Relaxed crystal structures

Ca23ThHfW7O48 (P-1), relaxed in r2SCANh:
{"group": "P-1", "cell": {"a": 11.082, "b": 11.629, "c": 8.067, "alpha": 90.46, "beta": 90.16, "gamma": 90.11}, "sites": [["Th", "1b", 0, 0, 0.5], ["Hf", "1a", 0, 0, 0], ["Ca", "1d", 0.5, 0, 0], ["Ca", "1c", 0, 0.5, 0], ["Ca", "1e", 0.5, 0.5, 0], ["Ca", "2i", 0.2531, 0.2495, 0.5001], ["Ca", "2i", 0.7481, 0.2482, 0.4958], ["W", "1f", 0.5, 0, 0.5], ["W", "1g", 0, 0.5, 0.5], ["W", "1h", 0.5, 0.5, 0.5], ["W", "2i", 0.2521, 0.2494, -0.0044], ["W", "2i", 0.7531, 0.255, -0.0052], ["Ca", "2i", 0.252, 0.0226, 0.7654], ["Ca", "2i", 0.7351, 0.0316, 0.75], ["Ca", "2i", 0.2405, 0.5279, 0.7367], ["Ca", "2i", 0.7468, 0.528, 0.7313], ["Ca", "2i", 0.0097, 0.2786, 0.7543], ["Ca", "2i", 0.5091, 0.2767, 0.7578], ["Ca", "2i", 0.0064, 0.776, 0.7421], ["Ca", "2i", 0.5084, 0.7805, 0.7549], ["O", "2i", 0.8331, 0.0902, 0.4208], ["O", "2i", 0.3605, 0.0871, 0.4461], ["O", "2i", 0.8545, 0.5836, 0.4625], ["O", "2i", 0.3596, 0.5881, 0.4531], ["O", "2i", 0.3936, 0.3339, 0.0431], ["O", "2i", 0.893, 0.3381, 0.0539], ["O", "2i", 0.3837, 0.8423, 0.0502], ["O", "2i", 0.8908, 0.8524, 0.063], ["O", "2i", 0.9218, 0.8259, 0.4532], ["O", "2i", 0.4198, 0.861, 0.4288], ["O", "2i", 0.9126, 0.3661, 0.4279], ["O", "2i", 0.4166, 0.3652, 0.4203], ["O", "2i", 0.3336, 0.1108, 0.064], ["O", "2i", 0.8507, 0.1106, 0.0533], ["O", "2i", 0.3311, 0.6119, 0.0747], ["O", "2i", 0.8359, 0.6191, 0.0791], ["O", "2i", 0.0672, 0.0266, 0.2295], ["O", "2i", 0.5526, 0.0264, 0.2748], ["O", "2i", 0.0519, 0.5275, 0.2749], ["O", "2i", 0.558, 0.5302, 0.2778], ["O", "2i", 0.1948, 0.2771, 0.2134], ["O", "2i", 0.6936, 0.276, 0.2153], ["O", "2i", 0.1947, 0.7722, 0.2269], ["O", "2i", 0.691, 0.7788, 0.2253]]}

Ca23YPaW7O48 (P-1), relaxed in r2SCANh:
{"group": "P-1", "cell": {"a": 11.102, "b": 11.657, "c": 8.032, "alpha": 90.23, "beta": 89.65, "gamma": 89.84}, "sites": [["Pa", "1b", 0, 0, 0.5], ["Ca", "1a", 0, 0, 0], ["Ca", "1d", 0.5, 0, 0], ["Ca", "1c", 0, 0.5, 0], ["Y", "1e", 0.5, 0.5, 0], ["Ca", "2i", 0.2502, 0.2511, 0.5023], ["Ca", "2i", 0.7489, 0.2509, 0.4963], ["W", "1f", 0.5, 0, 0.5], ["W", "1g", 0, 0.5, 0.5], ["W", "1h", 0.5, 0.5, 0.5], ["W", "2i", 0.2488, 0.2521, 0.0002], ["W", "2i", 0.7489, 0.2483, 0], ["Ca", "2i", 0.2482, 0.0316, 0.7454], ["Ca", "2i", 0.7345, 0.0288, 0.7484], ["Ca", "2i", 0.2397, 0.5294, 0.7416], ["Ca", "2i", 0.7445, 0.5269, 0.7416], ["Ca", "2i", 0.0065, 0.2816, 0.759], ["Ca", "2i", 0.5109, 0.2774, 0.7515], ["Ca", "2i", 0.0054, 0.7756, 0.7627], ["Ca", "2i", 0.5102, 0.7787, 0.757], ["O", "2i", 0.8471, 0.0961, 0.4251], ["O", "2i", 0.3586, 0.0872, 0.4538], ["O", "2i", 0.8573, 0.585, 0.4531], ["O", "2i", 0.3579, 0.5847, 0.4526], ["O", "2i", 0.3925, 0.3446, 0.0556], ["O", "2i", 0.8877, 0.3392, 0.048], ["O", "2i", 0.393, 0.8373, 0.0513], ["O", "2i", 0.8907, 0.8319, 0.0452], ["O", "2i", 0.9053, 0.851, 0.4053], ["O", "2i", 0.4173, 0.8628, 0.4309], ["O", "2i", 0.9173, 0.3634, 0.4281], ["O", "2i", 0.4198, 0.362, 0.4354], ["O", "2i", 0.3359, 0.117, 0.0702], ["O", "2i", 0.8298, 0.1138, 0.0639], ["O", "2i", 0.3407, 0.6106, 0.0726], ["O", "2i", 0.8322, 0.6102, 0.0713], ["O", "2i", 0.0745, 0.0366, 0.256], ["O", "2i", 0.5531, 0.0266, 0.2745], ["O", "2i", 0.0553, 0.5263, 0.2752], ["O", "2i", 0.5546, 0.5245, 0.2711], ["O", "2i", 0.1965, 0.2818, 0.2244], ["O", "2i", 0.689, 0.2804, 0.2193], ["O", "2i", 0.1979, 0.7721, 0.2258], ["O", "2i", 0.6877, 0.7724, 0.2187]]}

Ca23YW7AtO48 (P-1), relaxed in r2SCANh:
{"group": "P-1", "cell": {"a": 11.094, "b": 11.65, "c": 8.019, "alpha": 90.11, "beta": 89.69, "gamma": 89.92}, "sites": [["At", "1b", 0, 0, 0.5], ["Ca", "1a", 0, 0, 0], ["Ca", "1d", 0.5, 0, 0], ["Ca", "1c", 0, 0.5, 0], ["Y", "1e", 0.5, 0.5, 0], ["Ca", "2i", 0.2508, 0.2513, 0.5016], ["Ca", "2i", 0.7484, 0.2517, 0.4975], ["W", "1f", 0.5, 0, 0.5], ["W", "1g", 0, 0.5, 0.5], ["W", "1h", 0.5, 0.5, 0.5], ["W", "2i", 0.2485, 0.2511, 0.0004], ["W", "2i", 0.749, 0.2482, 0.0011], ["Ca", "2i", 0.2459, 0.0311, 0.7426], ["Ca", "2i", 0.7367, 0.0296, 0.7449], ["Ca", "2i", 0.2395, 0.5292, 0.7421], ["Ca", "2i", 0.7448, 0.5274, 0.7426], ["Ca", "2i", 0.0062, 0.2809, 0.7585], ["Ca", "2i", 0.5102, 0.2773, 0.7522], ["Ca", "2i", 0.0067, 0.7771, 0.757], ["Ca", "2i", 0.51, 0.7794, 0.757], ["O", "2i", 0.8471, 0.0967, 0.4299], ["O", "2i", 0.3589, 0.0875, 0.4526], ["O", "2i", 0.8578, 0.5858, 0.4528], ["O", "2i", 0.3579, 0.5843, 0.4513], ["O", "2i", 0.3923, 0.344, 0.0549], ["O", "2i", 0.888, 0.3388, 0.0496], ["O", "2i", 0.3934, 0.8368, 0.0503], ["O", "2i", 0.8906, 0.8336, 0.0466], ["O", "2i", 0.9071, 0.8513, 0.411], ["O", "2i", 0.4173, 0.8627, 0.4303], ["O", "2i", 0.9164, 0.3639, 0.4285], ["O", "2i", 0.42, 0.3619, 0.4349], ["O", "2i", 0.3356, 0.1166, 0.0719], ["O", "2i", 0.8297, 0.1133, 0.0651], ["O", "2i", 0.3402, 0.6101, 0.0713], ["O", "2i", 0.8326, 0.611, 0.0713], ["O", "2i", 0.0717, 0.0354, 0.2576], ["O", "2i", 0.5545, 0.0265, 0.2749], ["O", "2i", 0.0554, 0.5265, 0.275], ["O", "2i", 0.5551, 0.5247, 0.2711], ["O", "2i", 0.1955, 0.281, 0.2243], ["O", "2i", 0.6892, 0.28, 0.2207], ["O", "2i", 0.1978, 0.7717, 0.225], ["O", "2i", 0.6885, 0.7731, 0.2195]]}

Ca23ZrW7PoO48 (P-1), relaxed in r2SCANh:
{"group": "P-1", "cell": {"a": 11.351, "b": 8.038, "c": 11.33, "alpha": 92.17, "beta": 90.19, "gamma": 88.28}, "sites": [["Po", "1a", 0, 0, 0], ["Zr", "1c", 0, 0.5, 0], ["W", "1f", 0.5, 0, 0.5], ["W", "1b", 0, 0, 0.5], ["W", "1d", 0.5, 0, 0], ["W", "2i", 0.2542, 0.5021, 0.7513], ["W", "2i", 0.2497, 0.5039, 0.251], ["Ca", "1h", 0.5, 0.5, 0.5], ["Ca", "1e", 0.5, 0.5, 0], ["Ca", "1g", 0, 0.5, 0.5], ["Ca", "2i", 0.2523, -0.0014, 0.75], ["Ca", "2i", 0.2481, 0.0008, 0.2518], ["Ca", "2i", 0.2602, 0.7913, 0.9878], ["Ca", "2i", 0.5074, 0.281, 0.7362], ["Ca", "2i", 0.759, 0.7877, 0.4853], ["Ca", "2i", 0.0088, 0.2869, 0.2434], ["Ca", "2i", 0.273, 0.2705, 0.9867], ["Ca", "2i", 0.5261, 0.7734, 0.7382], ["Ca", "2i", 0.7747, 0.2691, 0.4822], ["Ca", "2i", 0.0181, 0.7729, 0.2367], ["O", "2i", 0.9391, 0.2662, 0.9916], ["O", "2i", 0.1979, 0.7261, 0.7485], ["O", "2i", 0.4472, 0.2293, 0.5038], ["O", "2i", 0.6994, 0.7266, 0.2544], ["O", "2i", 0.1407, 0.945, 0.4139], ["O", "2i", 0.3834, 0.4405, 0.1565], ["O", "2i", 0.6375, 0.9482, 0.9084], ["O", "2i", 0.8912, 0.4473, 0.6625], ["O", "2i", 0.8295, 0.9484, 0.0775], ["O", "2i", 0.1035, 0.4494, 0.8413], ["O", "2i", 0.3543, 0.9439, 0.5723], ["O", "2i", 0.6027, 0.4457, 0.3231], ["O", "2i", 0.0076, 0.7776, 0.5596], ["O", "2i", 0.2552, 0.2822, 0.31], ["O", "2i", 0.5107, 0.7791, 0.0638], ["O", "2i", 0.7525, 0.2801, 0.81], ["O", "2i", 0.9308, 0.9661, 0.8205], ["O", "2i", 0.1759, 0.4679, 0.6011], ["O", "2i", 0.4313, 0.9712, 0.3456], ["O", "2i", 0.6774, 0.4677, 0.097], ["O", "2i", 0.0981, 0.0824, 0.6262], ["O", "2i", 0.3458, 0.5818, 0.3774], ["O", "2i", 0.5938, 0.0887, 0.1273], ["O", "2i", 0.8577, 0.574, 0.8835]]}

Ca23TiW7PoO48 (P-1), relaxed in r2SCANh:
{"group": "P-1", "cell": {"a": 11.325, "b": 8.013, "c": 11.287, "alpha": 92.07, "beta": 90.24, "gamma": 88.27}, "sites": [["Po", "1a", 0, 0, 0], ["Ti", "1c", 0, 0.5, 0], ["W", "1f", 0.5, 0, 0.5], ["W", "1b", 0, 0, 0.5], ["W", "1d", 0.5, 0, 0], ["W", "2i", 0.2534, 0.502, 0.7532], ["W", "2i", 0.2478, 0.5055, 0.2487], ["Ca", "1h", 0.5, 0.5, 0.5], ["Ca", "1e", 0.5, 0.5, 0], ["Ca", "1g", 0, 0.5, 0.5], ["Ca", "2i", 0.2514, -0.0022, 0.7496], ["Ca", "2i", 0.2472, -0.0001, 0.2511], ["Ca", "2i", 0.2574, 0.7875, 0.9861], ["Ca", "2i", 0.506, 0.28, 0.7362], ["Ca", "2i", 0.7611, 0.7886, 0.4874], ["Ca", "2i", 0.0089, 0.2894, 0.2384], ["Ca", "2i", 0.2687, 0.2728, 0.9866], ["Ca", "2i", 0.5268, 0.7737, 0.7401], ["Ca", "2i", 0.7752, 0.2699, 0.4827], ["Ca", "2i", 0.0152, 0.7666, 0.2315], ["O", "2i", 0.9481, 0.2773, 0.9952], ["O", "2i", 0.1969, 0.7261, 0.7517], ["O", "2i", 0.4457, 0.2297, 0.5046], ["O", "2i", 0.7015, 0.7274, 0.251], ["O", "2i", 0.1431, 0.9488, 0.4165], ["O", "2i", 0.3812, 0.4403, 0.1548], ["O", "2i", 0.6371, 0.9451, 0.9077], ["O", "2i", 0.8922, 0.4453, 0.6624], ["O", "2i", 0.8295, 0.9524, 0.0765], ["O", "2i", 0.1027, 0.4516, 0.8495], ["O", "2i", 0.3551, 0.9416, 0.5734], ["O", "2i", 0.6039, 0.4464, 0.3225], ["O", "2i", 0.0093, 0.7778, 0.5613], ["O", "2i", 0.251, 0.2827, 0.3069], ["O", "2i", 0.5098, 0.7791, 0.0648], ["O", "2i", 0.755, 0.278, 0.8122], ["O", "2i", 0.9317, 0.9688, 0.8209], ["O", "2i", 0.1743, 0.467, 0.6033], ["O", "2i", 0.4304, 0.9716, 0.3456], ["O", "2i", 0.676, 0.4677, 0.096], ["O", "2i", 0.0963, 0.0864, 0.6273], ["O", "2i", 0.3452, 0.582, 0.3755], ["O", "2i", 0.5949, 0.0896, 0.127], ["O", "2i", 0.8626, 0.5653, 0.887]]}

Ca23HfW7PoO48 (P-1), relaxed in r2SCANh:
{"group": "P-1", "cell": {"a": 11.345, "b": 8.039, "c": 11.322, "alpha": 92.16, "beta": 90.19, "gamma": 88.29}, "sites": [["Po", "1a", 0, 0, 0], ["Hf", "1c", 0, 0.5, 0], ["W", "1f", 0.5, 0, 0.5], ["W", "1b", 0, 0, 0.5], ["W", "1d", 0.5, 0, 0], ["W", "2i", 0.2541, 0.5021, 0.7517], ["W", "2i", 0.2494, 0.5041, 0.2508], ["Ca", "1h", 0.5, 0.5, 0.5], ["Ca", "1e", 0.5, 0.5, 0], ["Ca", "1g", 0, 0.5, 0.5], ["Ca", "2i", 0.2524, -0.0015, 0.75], ["Ca", "2i", 0.248, 0.0006, 0.2518], ["Ca", "2i", 0.2597, 0.791, 0.9876], ["Ca", "2i", 0.5073, 0.2808, 0.7362], ["Ca", "2i", 0.7594, 0.7877, 0.4855], ["Ca", "2i", 0.0089, 0.2868, 0.2428], ["Ca", "2i", 0.2725, 0.2707, 0.9868], ["Ca", "2i", 0.5263, 0.7734, 0.7384], ["Ca", "2i", 0.7749, 0.2692, 0.4821], ["Ca", "2i", 0.0177, 0.7725, 0.2359], ["O", "2i", 0.9398, 0.2666, 0.9919], ["O", "2i", 0.1978, 0.726, 0.7487], ["O", "2i", 0.4471, 0.2293, 0.5037], ["O", "2i", 0.6997, 0.7265, 0.254], ["O", "2i", 0.1409, 0.9451, 0.4142], ["O", "2i", 0.383, 0.4403, 0.1562], ["O", "2i", 0.6375, 0.948, 0.9083], ["O", "2i", 0.8915, 0.447, 0.6627], ["O", "2i", 0.8294, 0.9487, 0.0776], ["O", "2i", 0.1033, 0.4498, 0.8429], ["O", "2i", 0.3543, 0.9436, 0.5722], ["O", "2i", 0.6028, 0.4459, 0.323], ["O", "2i", 0.0076, 0.7777, 0.5597], ["O", "2i", 0.2544, 0.2823, 0.3095], ["O", "2i", 0.5107, 0.7792, 0.0639], ["O", "2i", 0.7526, 0.2801, 0.8102], ["O", "2i", 0.9307, 0.9664, 0.8204], ["O", "2i", 0.1756, 0.4677, 0.6015], ["O", "2i", 0.4313, 0.9712, 0.3455], ["O", "2i", 0.6772, 0.4676, 0.0968], ["O", "2i", 0.098, 0.0826, 0.6263], ["O", "2i", 0.3456, 0.5816, 0.3772], ["O", "2i", 0.5939, 0.089, 0.1273], ["O", "2i", 0.8588, 0.5728, 0.8844]]}

Ca23CeW7PoO48 (P-1), relaxed in r2SCAN:
{"group": "P-1", "cell": {"a": 11.412, "b": 8.056, "c": 11.42, "alpha": 92.3, "beta": 90.09, "gamma": 88.23}, "sites": [["Po", "1a", 0, 0, 0], ["Ce", "1c", 0, 0.5, 0], ["W", "1f", 0.5, 0, 0.5], ["W", "1b", 0, 0, 0.5], ["W", "1d", 0.5, 0, 0], ["W", "2i", 0.2537, 0.5017, 0.7487], ["W", "2i", 0.2526, 0.5016, 0.2534], ["Ca", "1h", 0.5, 0.5, 0.5], ["Ca", "1e", 0.5, 0.5, 0], ["Ca", "1g", 0, 0.5, 0.5], ["Ca", "2i", 0.2519, -0.0002, 0.7505], ["Ca", "2i", 0.249, 0.0024, 0.2522], ["Ca", "2i", 0.2649, 0.7935, 0.9897], ["Ca", "2i", 0.5082, 0.2831, 0.7359], ["Ca", "2i", 0.7558, 0.7867, 0.4837], ["Ca", "2i", 0.0083, 0.2868, 0.2481], ["Ca", "2i", 0.2776, 0.2683, 0.9875], ["Ca", "2i", 0.524, 0.7729, 0.7352], ["Ca", "2i", 0.7731, 0.2688, 0.4825], ["Ca", "2i", 0.0229, 0.7773, 0.2445], ["O", "2i", 0.9325, 0.2606, 0.9906], ["O", "2i", 0.1985, 0.7273, 0.7462], ["O", "2i", 0.4487, 0.2295, 0.503], ["O", "2i", 0.6968, 0.7268, 0.2577], ["O", "2i", 0.1383, 0.941, 0.411], ["O", "2i", 0.3882, 0.4427, 0.1594], ["O", "2i", 0.6379, 0.9504, 0.9089], ["O", "2i", 0.8888, 0.449, 0.6607], ["O", "2i", 0.83, 0.9444, 0.0769], ["O", "2i", 0.1027, 0.4457, 0.8256], ["O", "2i", 0.3538, 0.946, 0.5723], ["O", "2i", 0.6022, 0.4447, 0.3243], ["O", "2i", 0.0065, 0.7774, 0.5586], ["O", "2i", 0.2618, 0.281, 0.3145], ["O", "2i", 0.5102, 0.7783, 0.0623], ["O", "2i", 0.7517, 0.2812, 0.8083], ["O", "2i", 0.931, 0.9643, 0.8208], ["O", "2i", 0.1791, 0.4695, 0.5967], ["O", "2i", 0.4316, 0.9707, 0.3459], ["O", "2i", 0.6805, 0.4689, 0.0975], ["O", "2i", 0.0999, 0.0803, 0.6246], ["O", "2i", 0.3476, 0.5837, 0.3791], ["O", "2i", 0.5935, 0.0871, 0.1274], ["O", "2i", 0.8491, 0.5864, 0.8765]]}

Ca23ZrW7PoO48 (P-1), relaxed in r2SCANh:
{"group": "P-1", "cell": {"a": 8.018, "b": 8.043, "c": 16.042, "alpha": 90.27, "beta": 89.93, "gamma": 87.26}, "sites": [["Po", "1a", 0, 0, 0], ["Zr", "1c", 0, 0.5, 0], ["W", "1e", 0.5, 0.5, 0], ["W", "1b", 0, 0, 0.5], ["W", "1h", 0.5, 0.5, 0.5], ["W", "2i", 0.4995, -0.0026, 0.2525], ["W", "2i", -0.0016, 0.5035, 0.2509], ["Ca", "1d", 0.5, 0, 0], ["Ca", "1g", 0, 0.5, 0.5], ["Ca", "1f", 0.5, 0, 0.5], ["Ca", "2i", -0.0044, 0.0001, 0.2489], ["Ca", "2i", 0.5003, 0.4992, 0.2538], ["Ca", "2i", 0.275, 0.7853, 0.1228], ["Ca", "2i", 0.7636, 0.2865, 0.1281], ["Ca", "2i", 0.2706, 0.7923, 0.6231], ["Ca", "2i", 0.7713, 0.2792, 0.6188], ["Ca", "2i", 0.2869, 0.2704, 0.1329], ["Ca", "2i", 0.7851, 0.7687, 0.1286], ["Ca", "2i", 0.2911, 0.2676, 0.6247], ["Ca", "2i", 0.7845, 0.7753, 0.6309], ["O", "2i", 0.949, 0.2666, 0.965], ["O", "2i", 0.4436, 0.7256, 0.9774], ["O", "2i", 0.9417, 0.2294, 0.4768], ["O", "2i", 0.4518, 0.7282, 0.4737], ["O", "2i", 0.7293, 0.9463, 0.7668], ["O", "2i", 0.2291, 0.4503, 0.7781], ["O", "2i", 0.7269, 0.9483, 0.2834], ["O", "2i", 0.2266, 0.4381, 0.2676], ["O", "2i", 0.7548, 0.9503, 0.9484], ["O", "2i", 0.2644, 0.4476, 0.9743], ["O", "2i", 0.7789, 0.9441, 0.4676], ["O", "2i", 0.28, 0.4495, 0.4603], ["O", "2i", 0.449, 0.7806, 0.7816], ["O", "2i", 0.945, 0.2809, 0.783], ["O", "2i", 0.4468, 0.7761, 0.2896], ["O", "2i", 0.9443, 0.2816, 0.2813], ["O", "2i", 0.1167, 0.968, 0.8766], ["O", "2i", 0.5638, 0.4697, 0.8865], ["O", "2i", 0.078, 0.9717, 0.3877], ["O", "2i", 0.5917, 0.4676, 0.3898], ["O", "2i", 0.4689, 0.0883, 0.8565], ["O", "2i", 0.9748, 0.5747, 0.8719], ["O", "2i", 0.4695, 0.0843, 0.3656], ["O", "2i", 0.9701, 0.5818, 0.3609]]}

Ca23CeW7PoO48 (P-1), relaxed in r2SCAN:
{"group": "P-1", "cell": {"a": 8.074, "b": 8.053, "c": 16.148, "alpha": 90.41, "beta": 90.03, "gamma": 87.11}, "sites": [["Po", "1a", 0, 0, 0], ["Ce", "1c", 0, 0.5, 0], ["W", "1e", 0.5, 0.5, 0], ["W", "1b", 0, 0, 0.5], ["W", "1h", 0.5, 0.5, 0.5], ["W", "2i", 0.4987, -0.0024, 0.2545], ["W", "2i", -0.0023, 0.5009, 0.2536], ["Ca", "1d", 0.5, 0, 0], ["Ca", "1g", 0, 0.5, 0.5], ["Ca", "1f", 0.5, 0, 0.5], ["Ca", "2i", -0.005, 0.0024, 0.2509], ["Ca", "2i", 0.4968, 0.5013, 0.2531], ["Ca", "2i", 0.275, 0.7913, 0.1272], ["Ca", "2i", 0.7581, 0.2864, 0.1312], ["Ca", "2i", 0.2723, 0.7891, 0.6202], ["Ca", "2i", 0.7736, 0.2827, 0.6188], ["Ca", "2i", 0.2901, 0.2661, 0.1358], ["Ca", "2i", 0.7826, 0.774, 0.1354], ["Ca", "2i", 0.2896, 0.2708, 0.6243], ["Ca", "2i", 0.7858, 0.7749, 0.6284], ["O", "2i", 0.9466, 0.2609, 0.96], ["O", "2i", 0.4434, 0.7259, 0.975], ["O", "2i", 0.9419, 0.2295, 0.477], ["O", "2i", 0.4469, 0.7287, 0.4748], ["O", "2i", 0.7306, 0.9477, 0.7662], ["O", "2i", 0.2308, 0.4505, 0.774], ["O", "2i", 0.7262, 0.9453, 0.2822], ["O", "2i", 0.2263, 0.4414, 0.2739], ["O", "2i", 0.7557, 0.948, 0.9489], ["O", "2i", 0.2767, 0.4433, 0.9636], ["O", "2i", 0.779, 0.9441, 0.467], ["O", "2i", 0.2795, 0.4464, 0.4637], ["O", "2i", 0.4521, 0.7791, 0.7799], ["O", "2i", 0.9478, 0.2815, 0.7806], ["O", "2i", 0.4445, 0.7767, 0.2896], ["O", "2i", 0.944, 0.2806, 0.2877], ["O", "2i", 0.1145, 0.9651, 0.8761], ["O", "2i", 0.5807, 0.4702, 0.888], ["O", "2i", 0.0793, 0.9709, 0.3883], ["O", "2i", 0.5853, 0.4688, 0.389], ["O", "2i", 0.4706, 0.0849, 0.8557], ["O", "2i", 0.9741, 0.5867, 0.8628], ["O", "2i", 0.4696, 0.0844, 0.3662], ["O", "2i", 0.9683, 0.5832, 0.3636]]}

Ca23SnW7PoO48 (P-1), relaxed in r2SCAN:
{"group": "P-1", "cell": {"a": 8.032, "b": 8.045, "c": 16.057, "alpha": 90.25, "beta": 89.87, "gamma": 87.32}, "sites": [["Po", "1a", 0, 0, 0], ["Sn", "1c", 0, 0.5, 0], ["W", "1e", 0.5, 0.5, 0], ["W", "1b", 0, 0, 0.5], ["W", "1h", 0.5, 0.5, 0.5], ["W", "2i", 0.5, -0.0024, 0.252], ["W", "2i", -0.0013, 0.5039, 0.2508], ["Ca", "1d", 0.5, 0, 0], ["Ca", "1g", 0, 0.5, 0.5], ["Ca", "1f", 0.5, 0, 0.5], ["Ca", "2i", -0.004, -0.0001, 0.2485], ["Ca", "2i", 0.5009, 0.4983, 0.2537], ["Ca", "2i", 0.2756, 0.783, 0.1224], ["Ca", "2i", 0.7658, 0.2873, 0.1265], ["Ca", "2i", 0.27, 0.7931, 0.6236], ["Ca", "2i", 0.7704, 0.2793, 0.6188], ["Ca", "2i", 0.2864, 0.2707, 0.132], ["Ca", "2i", 0.7854, 0.7671, 0.1284], ["Ca", "2i", 0.2918, 0.2675, 0.625], ["Ca", "2i", 0.7839, 0.7758, 0.6311], ["O", "2i", 0.9491, 0.2698, 0.9668], ["O", "2i", 0.4432, 0.7263, 0.9775], ["O", "2i", 0.9414, 0.2299, 0.4764], ["O", "2i", 0.4524, 0.7286, 0.4731], ["O", "2i", 0.729, 0.9453, 0.7668], ["O", "2i", 0.229, 0.4504, 0.7781], ["O", "2i", 0.7277, 0.9482, 0.2833], ["O", "2i", 0.2272, 0.4384, 0.2675], ["O", "2i", 0.755, 0.9532, 0.9478], ["O", "2i", 0.265, 0.4456, 0.9736], ["O", "2i", 0.7787, 0.9434, 0.4677], ["O", "2i", 0.2796, 0.4495, 0.46], ["O", "2i", 0.4473, 0.7806, 0.7824], ["O", "2i", 0.9446, 0.2804, 0.7841], ["O", "2i", 0.447, 0.7754, 0.2894], ["O", "2i", 0.9449, 0.281, 0.2806], ["O", "2i", 0.1168, 0.9695, 0.8768], ["O", "2i", 0.5644, 0.4699, 0.8862], ["O", "2i", 0.0781, 0.9712, 0.3873], ["O", "2i", 0.5925, 0.4668, 0.3897], ["O", "2i", 0.4685, 0.0894, 0.857], ["O", "2i", 0.9733, 0.5767, 0.8732], ["O", "2i", 0.4699, 0.0846, 0.3656], ["O", "2i", 0.9702, 0.5823, 0.3607]]}

Ca23PbW7PoO48 (P-1), relaxed in r2SCAN:
{"group": "P-1", "cell": {"a": 8.062, "b": 8.048, "c": 16.098, "alpha": 90.38, "beta": 89.87, "gamma": 87.2}, "sites": [["Po", "1a", 0, 0, 0], ["Pb", "1c", 0, 0.5, 0], ["W", "1e", 0.5, 0.5, 0], ["W", "1b", 0, 0, 0.5], ["W", "1h", 0.5, 0.5, 0.5], ["W", "2i", 0.4997, -0.0022, 0.2531], ["W", "2i", -0.0013, 0.502, 0.2527], ["Ca", "1d", 0.5, 0, 0], ["Ca", "1g", 0, 0.5, 0.5], ["Ca", "1f", 0.5, 0, 0.5], ["Ca", "2i", -0.0036, 0.0011, 0.2498], ["Ca", "2i", 0.499, 0.4992, 0.2532], ["Ca", "2i", 0.2768, 0.7858, 0.1248], ["Ca", "2i", 0.7629, 0.2878, 0.1279], ["Ca", "2i", 0.2707, 0.791, 0.6217], ["Ca", "2i", 0.7715, 0.2822, 0.619], ["Ca", "2i", 0.288, 0.2678, 0.1338], ["Ca", "2i", 0.7841, 0.7708, 0.133], ["Ca", "2i", 0.2907, 0.2695, 0.625], ["Ca", "2i", 0.7846, 0.7754, 0.6293], ["O", "2i", 0.9469, 0.2617, 0.9648], ["O", "2i", 0.441, 0.7263, 0.9771], ["O", "2i", 0.942, 0.2296, 0.4765], ["O", "2i", 0.4494, 0.7287, 0.4739], ["O", "2i", 0.7293, 0.9462, 0.7666], ["O", "2i", 0.2295, 0.4507, 0.7752], ["O", "2i", 0.7273, 0.946, 0.2819], ["O", "2i", 0.2272, 0.4416, 0.2725], ["O", "2i", 0.7567, 0.9515, 0.9489], ["O", "2i", 0.2746, 0.4415, 0.9665], ["O", "2i", 0.779, 0.9439, 0.4672], ["O", "2i", 0.2796, 0.4477, 0.4624], ["O", "2i", 0.449, 0.7802, 0.7818], ["O", "2i", 0.9463, 0.2817, 0.783], ["O", "2i", 0.4459, 0.7761, 0.289], ["O", "2i", 0.9459, 0.2805, 0.2855], ["O", "2i", 0.1139, 0.9674, 0.8769], ["O", "2i", 0.5752, 0.4721, 0.8871], ["O", "2i", 0.0794, 0.9705, 0.3878], ["O", "2i", 0.5882, 0.4674, 0.3891], ["O", "2i", 0.4696, 0.0872, 0.8568], ["O", "2i", 0.972, 0.5866, 0.8655], ["O", "2i", 0.4705, 0.0844, 0.3657], ["O", "2i", 0.9689, 0.584, 0.3625]]}

Ca23ZrW7PoO48 (P-1), relaxed in r2SCAN:
{"group": "P-1", "cell": {"a": 11.371, "b": 8.052, "c": 11.349, "alpha": 92.21, "beta": 90.19, "gamma": 88.26}, "sites": [["Po", "1a", 0, 0, 0], ["Zr", "1c", 0, 0.5, 0], ["W", "1f", 0.5, 0, 0.5], ["W", "1b", 0, 0, 0.5], ["W", "1d", 0.5, 0, 0], ["W", "2i", 0.2542, 0.5021, 0.7513], ["W", "2i", 0.2498, 0.5038, 0.2511], ["Ca", "1h", 0.5, 0.5, 0.5], ["Ca", "1e", 0.5, 0.5, 0], ["Ca", "1g", 0, 0.5, 0.5], ["Ca", "2i", 0.2523, -0.0015, 0.75], ["Ca", "2i", 0.248, 0.0008, 0.2517], ["Ca", "2i", 0.2603, 0.7915, 0.9878], ["Ca", "2i", 0.5075, 0.2812, 0.7361], ["Ca", "2i", 0.759, 0.7879, 0.4854], ["Ca", "2i", 0.0088, 0.2872, 0.2434], ["Ca", "2i", 0.2731, 0.2707, 0.9866], ["Ca", "2i", 0.5262, 0.7734, 0.738], ["Ca", "2i", 0.7748, 0.2692, 0.4822], ["Ca", "2i", 0.0183, 0.7729, 0.2367], ["O", "2i", 0.9387, 0.2663, 0.9915], ["O", "2i", 0.1977, 0.7264, 0.7484], ["O", "2i", 0.447, 0.2297, 0.5038], ["O", "2i", 0.6991, 0.727, 0.2545], ["O", "2i", 0.1409, 0.9446, 0.4138], ["O", "2i", 0.3838, 0.4402, 0.1565], ["O", "2i", 0.6378, 0.9479, 0.9083], ["O", "2i", 0.8915, 0.447, 0.6624], ["O", "2i", 0.8293, 0.9481, 0.0775], ["O", "2i", 0.1033, 0.4491, 0.8412], ["O", "2i", 0.354, 0.9436, 0.5723], ["O", "2i", 0.6025, 0.4456, 0.3232], ["O", "2i", 0.0076, 0.7773, 0.5597], ["O", "2i", 0.2553, 0.2818, 0.3103], ["O", "2i", 0.5105, 0.7788, 0.0639], ["O", "2i", 0.7524, 0.2799, 0.8101], ["O", "2i", 0.9309, 0.9659, 0.82], ["O", "2i", 0.176, 0.4677, 0.6007], ["O", "2i", 0.4313, 0.9711, 0.3452], ["O", "2i", 0.6774, 0.4675, 0.0967], ["O", "2i", 0.0983, 0.0829, 0.6264], ["O", "2i", 0.3459, 0.5822, 0.3777], ["O", "2i", 0.594, 0.0891, 0.1275], ["O", "2i", 0.8577, 0.5745, 0.8836]]}
